Relaxed structures: HfSSe on Mo0.25W0.75Te2

In the stack, the two sheets are strained by up to about 3% to share a cell.

The stack (Hf25Mo7S25Se25Te56W21), relaxed in r2SCAN+rVV10:
159
Lattice="18.5971 0 0 -9.2985 16.1055 0 0 0 24.2559" pbc="T T F"
Te 3.985 0.767 6.992
Te 13.282 0.769 6.988
Te 0.663 1.915 6.989
Te 9.965 1.918 6.988
Te 6.64 3.07 6.988
Te 15.94 3.068 6.992
Te 3.323 4.218 6.988
Te 12.619 4.216 6.988
Te -0.002 5.37 6.988
Te 9.299 5.369 6.992
Te -3.318 6.519 6.988
Te 5.977 6.516 6.988
Te 2.657 7.669 6.991
Te 11.953 7.671 6.988
Te -0.665 8.818 6.989
Te 8.637 8.82 6.989
Te -3.985 9.97 6.991
Te 5.312 9.972 6.988
Te 1.995 11.121 6.989
Te 11.29 11.118 6.988
Te -1.33 12.273 6.989
Te 7.97 12.271 6.991
Te -4.647 13.422 6.988
Te 4.648 13.419 6.988
Te -7.972 14.574 6.988
Te 1.328 14.572 6.991
Te -1.993 15.72 6.988
Te 7.309 15.723 6.989
Mo 0 0 8.799
W 9.294 0.005 8.797
W 15.276 1.145 8.798
W 5.982 1.151 8.798
W 2.653 2.303 8.798
Mo 11.956 2.301 8.796
W 8.632 3.448 8.799
W -0.66 3.453 8.799
Mo 5.313 4.6 8.798
W 14.61 4.606 8.798
W 1.99 5.748 8.796
W 11.296 5.753 8.799
Mo -1.329 6.904 8.798
W 7.967 6.906 8.8
W 13.945 8.047 8.798
W 4.656 8.054 8.797
W 1.326 9.208 8.798
Mo 10.626 9.203 8.797
W 7.304 10.35 8.798
W -1.988 10.354 8.799
W -5.316 11.507 8.796
Mo 3.985 11.503 8.798
W 0.662 12.649 8.799
W 9.967 12.657 8.797
Mo -2.656 13.805 8.798
W 6.638 13.808 8.799
W -5.978 14.951 8.798
W 3.325 14.954 8.797
Te 3.986 0.766 10.609
Te 13.282 0.765 10.601
Te 0.662 1.917 10.612
Te 9.967 1.921 10.604
Te 6.639 3.068 10.612
Te 15.941 3.067 10.608
Te 3.319 4.217 10.604
Te 12.623 4.215 10.609
Te -0.004 5.375 10.606
Te 9.3 5.369 10.61
Te -3.319 6.52 10.613
Te 5.977 6.512 10.609
Te 2.66 7.669 10.598
Te 11.951 7.671 10.61
Te -0.663 8.819 10.611
Te 8.634 8.823 10.611
Te -3.988 9.966 10.604
Te 5.314 9.971 10.612
Te 1.997 11.122 10.612
Te 11.289 11.12 10.6
Te -1.331 12.272 10.613
Te 7.97 12.274 10.607
Te -4.644 13.419 10.606
Te 4.646 13.417 10.611
Te -7.967 14.575 10.608
Te 1.325 14.574 10.603
Te -1.994 15.722 10.612
Te 7.308 15.72 10.612
Se 2.17 1.243 14.271
Se 5.889 1.243 14.269
Se 9.607 1.24 14.279
Se 13.328 1.247 14.282
Se 17.048 1.245 14.27
Se 0.311 4.461 14.277
Se 4.033 4.466 14.279
Se 7.749 4.465 14.27
Se 11.465 4.465 14.275
Se 15.186 4.466 14.271
Se -1.551 7.684 14.271
Se 2.167 7.686 14.282
Se 5.889 7.69 14.274
Se 9.61 7.684 14.272
Se 13.331 7.686 14.272
Se -3.407 10.911 14.274
Se 0.309 10.906 14.27
Se 4.028 10.909 14.27
Se 7.748 10.904 14.271
Se 11.469 10.906 14.284
Se -5.272 14.131 14.277
Se -1.549 14.127 14.271
Se 2.173 14.126 14.276
Se 5.891 14.129 14.272
Se 9.605 14.126 14.274
Hf 0.31 0.17 15.869
Hf 4.029 0.17 15.872
Hf 7.749 0.17 15.872
Hf 11.468 0.17 15.87
Hf 15.188 0.17 15.87
Hf -1.55 3.391 15.871
Hf 2.169 3.391 15.871
Hf 5.889 3.391 15.871
Hf 9.609 3.392 15.87
Hf 13.328 3.391 15.871
Hf -3.409 6.612 15.872
Hf 0.31 6.613 15.871
Hf 4.03 6.612 15.871
Hf 7.749 6.612 15.87
Hf 11.468 6.612 15.871
Hf -5.27 9.833 15.871
Hf -1.549 9.834 15.87
Hf 2.17 9.833 15.871
Hf 5.889 9.833 15.872
Hf 9.608 9.834 15.871
Hf -7.129 13.055 15.871
Hf -3.409 13.054 15.871
Hf 0.31 13.054 15.87
Hf 4.029 13.054 15.872
Hf 7.749 13.055 15.872
S 0.311 2.316 17.244
S 4.031 2.316 17.244
S 7.748 2.318 17.245
S 11.467 2.318 17.244
S 15.189 2.319 17.245
S -1.55 5.538 17.244
S 2.17 5.538 17.244
S 5.891 5.539 17.245
S 9.608 5.538 17.244
S 13.328 5.539 17.243
S -3.409 8.76 17.244
S 0.309 8.76 17.244
S 4.03 8.76 17.243
S 7.749 8.759 17.243
S 11.468 8.758 17.245
S -5.269 11.982 17.244
S -1.55 11.981 17.244
S 2.169 11.979 17.245
S 5.89 11.981 17.243
S 9.608 11.98 17.245
S -7.13 15.202 17.244
S -3.409 15.202 17.243
S 0.31 15.201 17.244
S 4.03 15.201 17.243
S 7.748 15.202 17.244
